Relaxed structures from a DFT study of atomic O adsorbed on Co/Si-terminated CoSi2(110)

They can include metastable forms and reference structures, such as a clean host or a free molecule. Learned potentials proposed many of the starting structures, and made any amorphous part.

A slab (Co30OSi60), relaxed in rev-vdW-DF2 with the first 54 atoms held:
91
Lattice="11.3475 0 0 -3.7825 10.6985 0 0 0 22.5" pbc="T T F"
Co 0 0 6
Si 6.935 0.446 6
Si 9.456 1.337 6
Co 5.043 1.783 6
Si 0.63 2.229 6
Si 3.152 3.12 6
Co -1.261 3.566 6
Si 5.674 4.012 6
Si 8.195 4.904 6
Co 3.783 5.349 6
Si -0.63 5.795 6
Si 1.891 6.687 6
Co -2.522 7.132 6
Si 4.413 7.578 6
Si 6.935 8.47 6
Co 2.522 8.915 6
Si -1.891 9.361 6
Si 0.63 10.253 6
Si 1.261 0.446 7.891
Co 8.195 0.892 7.891
Si 3.783 1.337 7.891
Si 6.304 2.229 7.891
Co 1.891 2.675 7.891
Si 8.826 3.12 7.891
Si 0 4.012 7.891
Co 6.935 4.458 7.891
Si 2.522 4.904 7.891
Si 5.043 5.795 7.891
Co 0.63 6.241 7.891
Si 7.565 6.687 7.891
Si -1.261 7.578 7.891
Co 5.674 8.024 7.891
Si 1.261 8.47 7.891
Si 3.782 9.361 7.891
Co -0.63 9.807 7.891
Si 6.304 10.253 7.891
Co 0 0 9.783
Si 6.935 0.446 9.783
Si 9.456 1.337 9.783
Co 5.043 1.783 9.783
Si 0.63 2.229 9.783
Si 3.152 3.12 9.783
Co -1.261 3.566 9.783
Si 5.674 4.012 9.783
Si 8.195 4.904 9.783
Co 3.783 5.349 9.783
Si -0.63 5.795 9.783
Si 1.891 6.687 9.783
Co -2.522 7.132 9.783
Si 4.413 7.578 9.783
Si 6.935 8.47 9.783
Co 2.522 8.915 9.783
Si -1.891 9.361 9.783
Si 0.63 10.253 9.783
Co 8.196 0.896 11.645
Co 1.888 2.678 11.631
Co 0.633 6.238 11.631
Co 5.673 8.019 11.645
Co -0.631 9.807 11.636
Si 1.257 0.445 11.711
Si 3.783 1.335 11.709
Si 6.302 2.222 11.681
Si 8.841 3.125 11.695
Si -0.008 4.009 11.704
Co 6.935 4.458 11.651
Si 2.53 4.906 11.704
Si 5.028 5.79 11.695
Si 7.566 6.694 11.681
Si -1.262 7.579 11.708
Si 1.263 8.47 11.712
Si 3.779 9.368 11.683
Si 6.307 10.245 11.683
Si 9.444 1.347 13.533
Co 5.077 1.801 13.544
Si 0.643 2.221 13.534
Si 3.146 3.103 13.537
Si 5.658 4.021 13.523
Si 8.211 4.894 13.522
Si -0.624 5.812 13.537
Si 1.879 6.695 13.534
Co 8.792 7.114 13.545
Si 4.425 7.569 13.533
Co 2.564 8.922 13.547
Co 7.522 10.691 13.547
Si 6.939 0.45 13.569
Co -1.256 3.565 13.575
Co 3.777 5.35 13.575
Si 6.931 8.466 13.57
Si -1.881 9.366 13.564
Si 0.619 10.248 13.566
O -0.632 9.807 14.627

A slab (Co30OSi60), relaxed in rev-vdW-DF2 with the first 54 atoms held:
91
Lattice="11.3475 0 0 -3.7825 10.6985 0 0 0 22.5" pbc="T T F"
Co 0 0 6
Si 6.935 0.446 6
Si 9.456 1.337 6
Co 5.043 1.783 6
Si 0.63 2.229 6
Si 3.152 3.12 6
Co -1.261 3.566 6
Si 5.674 4.012 6
Si 8.195 4.904 6
Co 3.783 5.349 6
Si -0.63 5.795 6
Si 1.891 6.687 6
Co -2.522 7.132 6
Si 4.413 7.578 6
Si 6.935 8.47 6
Co 2.522 8.915 6
Si -1.891 9.361 6
Si 0.63 10.253 6
Si 1.261 0.446 7.891
Co 8.195 0.892 7.891
Si 3.783 1.337 7.891
Si 6.304 2.229 7.891
Co 1.891 2.675 7.891
Si 8.826 3.12 7.891
Si 0 4.012 7.891
Co 6.935 4.458 7.891
Si 2.522 4.904 7.891
Si 5.043 5.795 7.891
Co 0.63 6.241 7.891
Si 7.565 6.687 7.891
Si -1.261 7.578 7.891
Co 5.674 8.024 7.891
Si 1.261 8.47 7.891
Si 3.782 9.361 7.891
Co -0.63 9.807 7.891
Si 6.304 10.253 7.891
Co 0 0 9.783
Si 6.935 0.446 9.783
Si 9.456 1.337 9.783
Co 5.043 1.783 9.783
Si 0.63 2.229 9.783
Si 3.152 3.12 9.783
Co -1.261 3.566 9.783
Si 5.674 4.012 9.783
Si 8.195 4.904 9.783
Co 3.783 5.349 9.783
Si -0.63 5.795 9.783
Si 1.891 6.687 9.783
Co -2.522 7.132 9.783
Si 4.413 7.578 9.783
Si 6.935 8.47 9.783
Co 2.522 8.915 9.783
Si -1.891 9.361 9.783
Si 0.63 10.253 9.783
Si 3.775 1.422 11.641
Si 6.269 2.304 11.643
Co 1.845 2.649 11.598
Co 6.979 4.489 11.601
Co 5.698 7.991 11.629
Si 1.24 0.406 11.733
Co 8.079 0.844 11.74
Si 8.825 3.084 11.713
Si -0.041 3.992 11.715
Si 2.525 4.845 11.654
Si 5.069 5.751 11.655
Co 0.627 6.215 11.654
Si 7.634 6.718 11.73
Si -1.232 7.634 11.707
Si 1.29 8.431 11.675
Si 3.796 9.298 11.667
Co -0.518 9.861 11.739
Si 6.262 10.261 11.706
Si 0.585 2.212 13.548
Co 4.867 2.328 13.509
Co 3.875 5.08 13.537
Si -0.624 5.809 13.537
Si 2.04 6.509 13.484
Si 4.452 7.353 13.505
Si 6.892 8.451 13.526
Co 2.632 8.656 13.515
Si 9.327 1.319 13.642
Co 10.056 3.56 13.569
Si 8.229 4.978 13.566
Co -2.462 7.235 13.595
Si -1.809 9.48 13.641
Co 7.494 10.679 13.588
Si 4.161 0.125 13.734
Si 6.767 1.026 13.742
Si 2.766 3.108 13.706
Si 5.983 4.272 13.714
O 2.005 10.317 14.266
